Relaxed surfaces of Zr6AlN (R-3)

Miller indices refer to the conventional cell with roughly a = 8.5 Å, c = 7.7 Å. A slab's termination, or an adsorbate's site, needn't be the most stable one. Unless it was free, the lattice is the bulk crystal's, which may come from another functional.

A (0001) slab (8 Al, 8 N and 48 Zr atoms), relaxed in RPBE:
64
Lattice="8.5461 0 0 0 14.8023 0 0 0 25.3368" pbc="T T F"
N 0.046 0.012 8.07
Zr 1.297 13.334 8.695
Zr 6.695 14.424 8.724
Zr 0.66 1.832 8.786
Zr 3.058 3.852 8.845
Zr 4.909 8.991 8.838
Zr 1.73 10.235 8.809
Al 4.272 12.379 8.809
Zr 3.824 0.766 8.861
Zr 6.094 3.048 8.937
Al 0.054 4.921 8.928
Zr 2.501 7.138 8.939
Zr 8.011 8.042 8.853
Zr 7.155 11.096 8.871
Zr 5.34 6.049 8.954
N 4.3 2.51 10.125
N 8.511 9.84 10.088
Zr 5.654 1.145 11.331
Zr 3.783 10.531 11.264
Zr 0.468 11.706 11.264
Zr 6.061 12.855 11.338
Zr 2.91 13.681 11.332
Al 0.012 0.001 11.359
Zr 2.494 2.01 11.374
Zr 8.12 3.102 11.426
Zr 4.781 4.292 11.447
Zr 1.828 5.446 11.405
Zr 7.234 6.209 11.373
Al 4.259 7.418 11.415
Zr 1.265 8.53 11.389
Zr 6.677 9.368 11.358
N 4.243 12.334 12.608
N 0.03 4.936 12.729
Zr 3.009 8.739 13.948
Al 0.014 9.852 13.922
Zr 2.446 11.824 13.932
Zr 8.038 12.978 13.89
Zr 4.7 14.168 13.911
Zr 1.779 0.457 13.963
Zr 7.165 1.322 14.005
Al 4.261 2.466 13.978
Zr 1.363 3.589 14.005
Zr 6.758 4.415 13.999
Zr 6.142 7.901 13.979
Zr 5.585 11.06 13.963
Zr 3.806 5.563 14.073
Zr 0.49 6.738 14.072
N 4.308 7.429 15.249
N 8.519 14.759 15.212
Zr 1.772 10.131 16.398
Zr 7.48 11.221 16.383
Al 4.219 12.348 16.409
Zr 6.725 14.221 16.399
Zr 0.449 1.701 16.476
Al 0.001 4.89 16.527
Zr 5.664 6.173 16.465
Zr 2.543 7.035 16.528
Zr 7.91 8.278 16.499
Zr 4.808 9.228 16.484
Zr 1.215 13.418 16.492
Zr 3.613 0.635 16.55
Zr 6.124 2.845 16.613
Zr 2.976 3.936 16.642
N 4.228 2.455 17.267

A (0001) slab with H added as an adsorbate (8 Al, 1 H, 8 N and 48 Zr atoms), relaxed in RPBE with the first 33 atoms held:
65
Lattice="8.5461 0 0 0 14.8023 0 0 0 25.3368" pbc="T T F"
N 0.046 0.012 6.82
Zr 1.297 13.334 7.445
Zr 0.66 1.832 7.536
Zr 6.695 14.424 7.474
Zr 3.824 0.766 7.611
Zr 3.058 3.852 7.595
Zr 8.011 8.042 7.603
Zr 4.909 8.991 7.588
Zr 1.73 10.235 7.559
Zr 7.155 11.096 7.621
Al 4.272 12.379 7.559
Zr 6.094 3.048 7.687
Al 0.054 4.921 7.678
Zr 5.34 6.049 7.704
Zr 2.501 7.138 7.689
N 8.511 9.84 8.838
N 4.3 2.51 8.875
Zr 3.783 10.531 10.014
Zr 0.468 11.706 10.014
Al 0.012 0.001 10.109
Zr 5.654 1.145 10.081
Zr 2.494 2.01 10.124
Zr 7.234 6.209 10.123
Zr 1.265 8.53 10.139
Zr 6.677 9.368 10.108
Zr 6.061 12.855 10.088
Zr 2.91 13.681 10.082
Zr 8.12 3.102 10.176
Zr 4.781 4.292 10.197
Zr 1.828 5.446 10.155
Al 4.259 7.418 10.165
N 4.243 12.334 11.358
N 0.03 4.936 11.479
Zr 8.034 12.963 12.646
Zr 1.766 0.442 12.698
Al 4.269 2.46 12.727
Zr 6.134 7.893 12.727
Zr 3 8.731 12.694
Al 8.545 9.842 12.672
Zr 5.575 11.054 12.705
Zr 2.441 11.8 12.675
Zr 4.696 14.165 12.671
Zr 7.175 1.317 12.766
Zr 1.366 3.589 12.759
Zr 6.763 4.419 12.759
Zr 3.805 5.566 12.814
Zr 0.488 6.741 12.821
N 4.304 7.43 13.996
N 8.513 14.754 13.982
Zr 1.737 10.105 15.145
Zr 7.426 11.2 15.133
Zr 0.494 1.723 15.222
Zr 5.658 6.175 15.218
Zr 4.79 9.233 15.227
Al 4.216 12.349 15.16
Zr 1.232 13.384 15.198
Zr 6.722 14.231 15.151
Zr 3.565 0.678 15.307
Al 0.005 4.887 15.279
Zr 2.54 7.038 15.279
Zr 7.895 8.258 15.262
Zr 6.143 2.853 15.373
Zr 2.992 3.971 15.394
N 4.244 2.489 16.006
H 1.716 0.309 16.317

A (0001) slab with H added as an adsorbate (8 Al, 1 H, 8 N and 48 Zr atoms), relaxed in RPBE with the first 33 atoms held:
65
Lattice="8.5461 0 0 0 14.8023 0 0 0 25.3368" pbc="T T F"
N 0.046 0.012 6.82
Zr 1.297 13.334 7.445
Zr 0.66 1.832 7.536
Zr 6.695 14.424 7.474
Zr 3.824 0.766 7.611
Zr 3.058 3.852 7.595
Zr 8.011 8.042 7.603
Zr 4.909 8.991 7.588
Zr 1.73 10.235 7.559
Zr 7.155 11.096 7.621
Al 4.272 12.379 7.559
Zr 6.094 3.048 7.687
Al 0.054 4.921 7.678
Zr 5.34 6.049 7.704
Zr 2.501 7.138 7.689
N 8.511 9.84 8.838
N 4.3 2.51 8.875
Zr 3.783 10.531 10.014
Zr 0.468 11.706 10.014
Al 0.012 0.001 10.109
Zr 5.654 1.145 10.081
Zr 2.494 2.01 10.124
Zr 7.234 6.209 10.123
Zr 1.265 8.53 10.139
Zr 6.677 9.368 10.108
Zr 6.061 12.855 10.088
Zr 2.91 13.681 10.082
Zr 8.12 3.102 10.176
Zr 4.781 4.292 10.197
Zr 1.828 5.446 10.155
Al 4.259 7.418 10.165
N 4.243 12.334 11.358
N 0.03 4.936 11.479
Zr 8.039 12.995 12.628
Zr 1.774 0.469 12.711
Al 4.259 2.468 12.728
Zr 6.758 4.411 12.743
Zr 6.151 7.912 12.727
Zr 3.013 8.744 12.697
Al 0.043 9.852 12.677
Zr 5.602 11.068 12.716
Zr 2.443 11.821 12.673
Zr 4.69 14.171 12.661
Zr 7.149 1.326 12.758
Zr 1.373 3.592 12.752
Zr 3.822 5.554 12.823
Zr 0.494 6.727 12.822
N 4.309 7.429 13.996
N 8.509 14.774 13.955
Zr 7.535 11.223 15.109
Zr 6.72 14.221 15.148
Zr 0.438 1.72 15.22
Zr 5.673 6.188 15.218
Zr 7.946 8.282 15.246
Zr 4.815 9.248 15.213
Al 4.203 12.354 15.16
Zr 1.201 13.442 15.241
Zr 3.609 0.65 15.299
Al 8.544 4.895 15.269
Zr 2.563 7.065 15.3
Zr 1.822 10.119 15.252
Zr 6.114 2.86 15.367
Zr 2.955 3.94 15.399
N 4.222 2.469 16.022
H 1.245 8.413 16.35

A (0001) slab with H added as an adsorbate (8 Al, 1 H, 8 N and 48 Zr atoms), relaxed in RPBE with the first 33 atoms held:
65
Lattice="8.5461 0 0 0 14.8023 0 0 0 25.3368" pbc="T T F"
N 0.046 0.012 6.82
Zr 1.297 13.334 7.445
Zr 0.66 1.832 7.536
Zr 6.695 14.424 7.474
Zr 3.824 0.766 7.611
Zr 3.058 3.852 7.595
Zr 8.011 8.042 7.603
Zr 4.909 8.991 7.588
Zr 1.73 10.235 7.559
Zr 7.155 11.096 7.621
Al 4.272 12.379 7.559
Zr 6.094 3.048 7.687
Al 0.054 4.921 7.678
Zr 5.34 6.049 7.704
Zr 2.501 7.138 7.689
N 8.511 9.84 8.838
N 4.3 2.51 8.875
Zr 3.783 10.531 10.014
Zr 0.468 11.706 10.014
Al 0.012 0.001 10.109
Zr 5.654 1.145 10.081
Zr 2.494 2.01 10.124
Zr 7.234 6.209 10.123
Zr 1.265 8.53 10.139
Zr 6.677 9.368 10.108
Zr 6.061 12.855 10.088
Zr 2.91 13.681 10.082
Zr 8.12 3.102 10.176
Zr 4.781 4.292 10.197
Zr 1.828 5.446 10.155
Al 4.259 7.418 10.165
N 4.243 12.334 11.358
N 0.03 4.936 11.479
Zr 8.04 12.974 12.645
Zr 4.681 14.176 12.639
Zr 1.774 0.481 12.73
Al 4.257 2.467 12.727
Zr 1.377 3.6 12.736
Zr 6.764 4.413 12.745
Zr 6.144 7.899 12.727
Zr 3.011 8.732 12.696
Al 0.013 9.848 12.671
Zr 5.586 11.062 12.716
Zr 2.442 11.811 12.67
Zr 7.136 1.319 12.774
Zr 3.817 5.556 12.833
Zr 0.492 6.736 12.828
N 8.506 14.767 13.931
N 4.311 7.428 13.999
Zr 7.485 11.214 15.124
Zr 5.678 6.18 15.215
Zr 4.817 9.226 15.234
Zr 1.775 10.131 15.153
Al 4.219 12.365 15.167
Zr 6.745 14.207 15.189
Zr 3.656 0.629 15.299
Zr 0.397 1.701 15.256
Al 8.539 4.865 15.284
Zr 2.545 7.035 15.276
Zr 7.916 8.273 15.258
Zr 1.207 13.46 15.257
Zr 6.097 2.877 15.363
Zr 2.942 3.92 15.394
N 4.21 2.459 16.033
H 8.466 14.74 16.447
